Relaxed surfaces of ZrAu (Cmcm)

Miller indices refer to the conventional cell with roughly a = 3.4 Å, b = 10.9 Å, c = 4.4 Å. A slab's termination, or an adsorbate's site, needn't be the most stable one. Unless it was free, the lattice is the bulk crystal's, which may come from another functional.

A (111) slab (12 Au and 12 Zr atoms), relaxed in r2SCAN+rVV10 with the first 8 atoms held:
24
Lattice="5.6033 0 0 1.0517 5.4633 0 0 0 29.0148" pbc="T T F"
Au 1.573 0.017 12.757
Zr 4.375 0.681 12.927
Zr 1.573 2.761 13.46
Au 4.375 3.425 13.63
Au 6.125 4.807 15.385
Zr 2.272 0.008 15.555
Zr 5.073 2.087 16.088
Au 2.272 2.751 16.258
Au 5.66 1.337 7.691
Zr 2.859 1.877 7.75
Zr 5.727 4.12 8.211
Au 2.926 4.628 8.403
Au 3.715 0.692 10.097
Zr 0.93 1.401 10.33
Zr 3.725 3.432 10.837
Au 0.922 4.131 10.951
Au 3.974 4.101 18.064
Zr 1.172 4.799 18.177
Zr 2.915 1.367 18.685
Au 5.733 2.076 18.918
Au 1.97 3.603 20.611
Zr 4.773 4.112 20.804
Zr 0.985 0.892 21.265
Au 3.788 1.432 21.323

A (110) slab (10 Au and 10 Zr atoms), relaxed in r2SCAN+rVV10:
20
Lattice="4.4285 0 0 0 5.5636 0 0 0 30.3574" pbc="T T F"
Zr 1.107 2.455 7.772
Au 1.107 5.152 8.416
Au 3.321 1.337 8.811
Zr 3.321 4.084 9.75
Zr 1.107 1.564 10.794
Au 1.107 4.203 11.676
Au 3.321 0.359 12.142
Zr 3.321 3.065 13.056
Zr 1.107 0.452 14.032
Au 1.107 3.127 14.9
Au 3.321 4.823 15.457
Zr 3.321 1.934 16.326
Zr 1.107 4.884 17.301
Au 1.107 2.027 18.215
Au 3.321 3.746 18.681
Zr 3.321 0.822 19.563
Zr 1.107 3.866 20.608
Au 1.107 1.048 21.546
Au 3.321 2.797 21.941
Zr 3.321 5.495 22.585

A (010) slab (6 Au and 6 Zr atoms), relaxed in r2SCAN+rVV10:
12
Lattice="3.4331 0 0 0 4.4285 0 0 0 28.7299" pbc="T T F"
Zr 0 1.107 7.655
Au 1.717 3.321 8.094
Au 1.717 1.107 9.912
Zr 0 3.321 10.677
Zr 1.717 1.107 12.786
Au 0 3.321 13.482
Au 0 1.107 15.248
Zr 1.717 3.321 15.944
Zr 0 1.107 18.053
Au 1.717 3.321 18.817
Au 1.717 1.107 20.636
Zr 0 3.321 21.075
